Relaxed crystal structures

YZr2TaO8 (P2/c), relaxed in r2SCAN:
{"group": "P2/c", "cell": {"a": 10.632, "b": 5.308, "c": 5.333, "beta": 101.17}, "sites": [["Y", "2e", 0, 0.2653, 0.25], ["Ta", "2f", 0.5, 0.3119, 0.25], ["Zr", "4g", 0.229, 0.7779, 0.3496], ["O", "4g", 0.144, 0.5076, 0.5632], ["O", "4g", 0.1255, 0.0145, 0.5469], ["O", "4g", 0.3587, 0.904, 0.739], ["O", "4g", 0.4037, 0.5981, 0.3966]]}

ThZr5Ge2O16 (P-42m), relaxed in r2SCAN:
{"group": "P-42m", "cell": {"a": 5.069, "c": 10.832}, "sites": [["Th", "1a", 0, 0, 0], ["Zr", "1b", 0.5, 0.5, 0.5], ["Zr", "4m", 0, 0.5, 0.2593], ["Ge", "1c", 0, 0, 0.5], ["Ge", "1d", 0.5, 0.5, 0], ["O", "4n", 0.2033, 0.2033, 0.1748], ["O", "4n", 0.2137, 0.2137, 0.4161], ["O", "4n", 0.2974, 0.2974, 0.9065], ["O", "4n", 0.3037, 0.3037, 0.656]]}

ThHfZr4Ge2O16 (P2), relaxed in r2SCAN:
{"group": "P2", "cell": {"a": 5.06, "b": 5.078, "c": 10.824, "beta": 91.88}, "sites": [["Th", "1a", 0, 0.0317, 0], ["Hf", "1d", 0.5, 0.4969, 0.5], ["Ge", "1b", 0, 0.9987, 0.5], ["Ge", "1c", 0.5, 0.5401, 0], ["Zr", "2e", 0.9791, 0.5046, 0.2592], ["Zr", "2e", 0.4854, 0.9944, 0.2617], ["O", "2e", 0.2133, 0.2347, 0.1739], ["O", "2e", 0.8069, 0.8316, 0.1791], ["O", "2e", 0.2106, 0.2101, 0.4163], ["O", "2e", 0.7788, 0.7836, 0.4172], ["O", "2e", 0.2791, 0.346, 0.9097], ["O", "2e", 0.6872, 0.747, 0.9048], ["O", "2e", 0.3124, 0.3062, 0.6555], ["O", "2e", 0.7045, 0.694, 0.6544]]}

YHfZr4GeNbO16 (P-42m), relaxed in r2SCAN:
{"group": "P-42m", "cell": {"a": 5.069, "c": 10.603}, "sites": [["Y", "1a", 0, 0, 0], ["Hf", "1b", 0.5, 0.5, 0.5], ["Zr", "4m", 0, 0.5, 0.256], ["Ge", "1c", 0, 0, 0.5], ["Nb", "1d", 0.5, 0.5, 0], ["O", "4n", 0.2127, 0.2127, 0.4129], ["O", "4n", 0.2189, 0.2189, 0.1639], ["O", "4n", 0.2822, 0.2822, 0.9024], ["O", "4n", 0.3043, 0.3043, 0.6553]]}

LaHfZr4GeNbO16 (P21), relaxed in r2SCAN:
{"group": "P2_1", "cell": {"a": 5.106, "b": 10.216, "c": 10.838, "beta": 91.36}, "sites": [["La", "2a", 0.0264, 0.0113, -0.0026], ["Hf", "2a", 0.5042, 0.2491, 0.4989], ["Ge", "2a", 0.0051, -0.0012, 0.4952], ["Nb", "2a", 0.4851, 0.2656, 0.0328], ["Zr", "2a", 0.9929, 0.2499, 0.2598], ["Zr", "2a", 0.0195, 0.2492, 0.7337], ["Zr", "2a", 0.4639, 0.5007, 0.2685], ["Zr", "2a", 0.4877, 0.4935, 0.742], ["O", "2a", 0.2681, 0.1297, 0.1675], ["O", "2a", 0.7903, 0.1216, 0.8241], ["O", "2a", 0.7396, 0.3966, 0.1756], ["O", "2a", 0.1513, 0.4152, 0.8133], ["O", "2a", 0.2097, 0.1044, 0.4092], ["O", "2a", 0.7989, 0.1052, 0.5817], ["O", "2a", 0.782, 0.3919, 0.4197], ["O", "2a", 0.2188, 0.3913, 0.5837], ["O", "2a", 0.2856, 0.179, 0.9103], ["O", "2a", 0.7604, 0.1633, 0.1001], ["O", "2a", 0.6161, 0.3867, 0.9185], ["O", "2a", 0.2445, 0.3702, 0.1206], ["O", "2a", 0.3176, 0.15, 0.651], ["O", "2a", 0.6943, 0.1527, 0.3455], ["O", "2a", 0.6922, 0.3456, 0.6585], ["O", "2a", 0.293, 0.347, 0.3542]]}

SmHfZr4GeNbO16 (P2221), relaxed in r2SCAN:
{"group": "P222_1", "cell": {"a": 5.114, "b": 10.701, "c": 10.117}, "sites": [["Sm", "2a", 0.4673, 0, 0], ["Hf", "2c", 0, 0.4947, 0.25], ["Zr", "2d", 0.5, 0.2565, 0.25], ["Zr", "2d", 0.5, 0.7298, 0.25], ["Zr", "4e", 0.0209, 0.2548, 0.5067], ["Ge", "2b", 0.4952, 0.5, 0], ["Nb", "2c", 0, 0.0246, 0.25], ["O", "4e", 0.1604, 0.0922, 0.8623], ["O", "4e", 0.187, 0.3472, 0.8488], ["O", "4e", 0.1967, 0.3445, 0.3496], ["O", "4e", 0.2409, 0.1653, 0.1173], ["O", "4e", 0.2551, 0.1024, 0.3579], ["O", "4e", 0.2907, 0.4169, 0.6082], ["O", "4e", 0.2916, 0.4119, 0.1083], ["O", "4e", 0.3252, 0.1732, 0.6059]]}

CsZr4O4(AsO4)3 (P-42m), relaxed in r2SCAN:
{"group": "P-42m", "cell": {"a": 8.327, "c": 8.446}, "sites": [["Cs", "1d", 0.5, 0.5, 0], ["As", "1c", 0, 0, 0.5], ["As", "2e", 0.5, 0, 0], ["Zr", "4n", 0.136, 0.136, 0.1411], ["O", "4n", 0.1129, 0.1129, 0.8885], ["O", "4n", 0.1161, 0.1161, 0.3835], ["O", "8o", 0.3855, 0.1217, 0.1128]]}

LuZr2NbO8 (C2), relaxed in r2SCAN:
{"group": "C2", "cell": {"a": 11.818, "b": 5.111, "c": 10.207, "beta": 115.37}, "sites": [["Lu", "2a", 0, 0, 0], ["Lu", "2b", 0, 0.0212, 0.5], ["Zr", "4c", 0.2481, 0.5199, 0.6222], ["Zr", "4c", 0.2494, 0.0055, 0.8725], ["Nb", "4c", 0.0073, 0.5098, 0.7554], ["O", "4c", 0.0927, 0.3056, 0.4064], ["O", "4c", 0.0937, 0.7164, 0.1857], ["O", "4c", 0.0944, 0.7414, 0.6865], ["O", "4c", 0.0957, 0.2756, 0.9075], ["O", "4c", 0.1577, 0.7736, 0.965], ["O", "4c", 0.1592, 0.2409, 0.6915], ["O", "4c", 0.1593, 0.2198, 0.1879], ["O", "4c", 0.1607, 0.8074, 0.4724]]}

SmHfZr4GeNbO16 (P1), relaxed in r2SCAN:
{"group": "P1", "cell": {"a": 5.09, "b": 5.119, "c": 10.59, "alpha": 89.4, "beta": 90.61, "gamma": 92.34}, "sites": [["Sm", "1a", -0.003, 0.0055, 0.0009], ["Nb", "1a", 0.4936, 0.5027, 1.0221], ["Hf", "1a", -0.0023, 0.5036, 0.2598], ["Ge", "1a", 0.5013, 0.0004, 0.252], ["Zr", "1a", 0.004, -0.0003, 0.5], ["Zr", "1a", 0.5036, 0.4979, 0.5014], ["Zr", "1a", 1.0118, 0.492, 0.7376], ["Zr", "1a", 0.5045, 0.9927, 0.7488], ["O", "1a", 0.2146, 0.6697, 0.1022], ["O", "1a", 0.7819, 0.3374, 0.1007], ["O", "1a", 0.3043, 0.2952, 0.9038], ["O", "1a", 0.6593, 0.7433, 0.9114], ["O", "1a", 0.288, 0.2029, 0.164], ["O", "1a", 0.716, 0.799, 0.1684], ["O", "1a", 0.2909, 0.7908, 0.3442], ["O", "1a", 0.7128, 0.2102, 0.3438], ["O", "1a", 0.1972, 0.3044, 0.4059], ["O", "1a", 0.8088, 0.6932, 0.4086], ["O", "1a", 0.2548, 0.7477, 0.5908], ["O", "1a", 0.7527, 0.24, 0.5912], ["O", "1a", 0.2621, 0.2466, 0.6481], ["O", "1a", 0.7425, 0.7391, 0.6527], ["O", "1a", 0.1855, 0.7951, 0.8304], ["O", "1a", 0.7866, 0.2311, 0.8358]]}

SmHfZr4GeNbO16 (P2), relaxed in r2SCAN:
{"group": "P2", "cell": {"a": 10.477, "b": 5.294, "c": 5.277, "beta": 100.41}, "sites": [["Sm", "1a", 0, 0.2734, 0], ["Hf", "1b", 0, 0.7488, 0.5], ["Nb", "1c", 0.5, 0.3258, 0], ["Ge", "1d", 0.5, 0.682, 0.5], ["Zr", "2e", 0.2341, 0.7774, 0.1101], ["Zr", "2e", 0.2395, 0.2096, 0.6079], ["O", "2e", 0.1263, 0.5353, 0.3252], ["O", "2e", 0.1551, 0.4853, 0.8242], ["O", "2e", 0.1275, 0.0236, 0.3039], ["O", "2e", 0.1187, 0.9604, 0.7853], ["O", "2e", 0.3585, 0.8932, 0.4865], ["O", "2e", 0.3546, 0.1047, 0.9783], ["O", "2e", 0.4078, 0.6028, 0.1554], ["O", "2e", 0.4049, 0.4106, 0.6358]]}
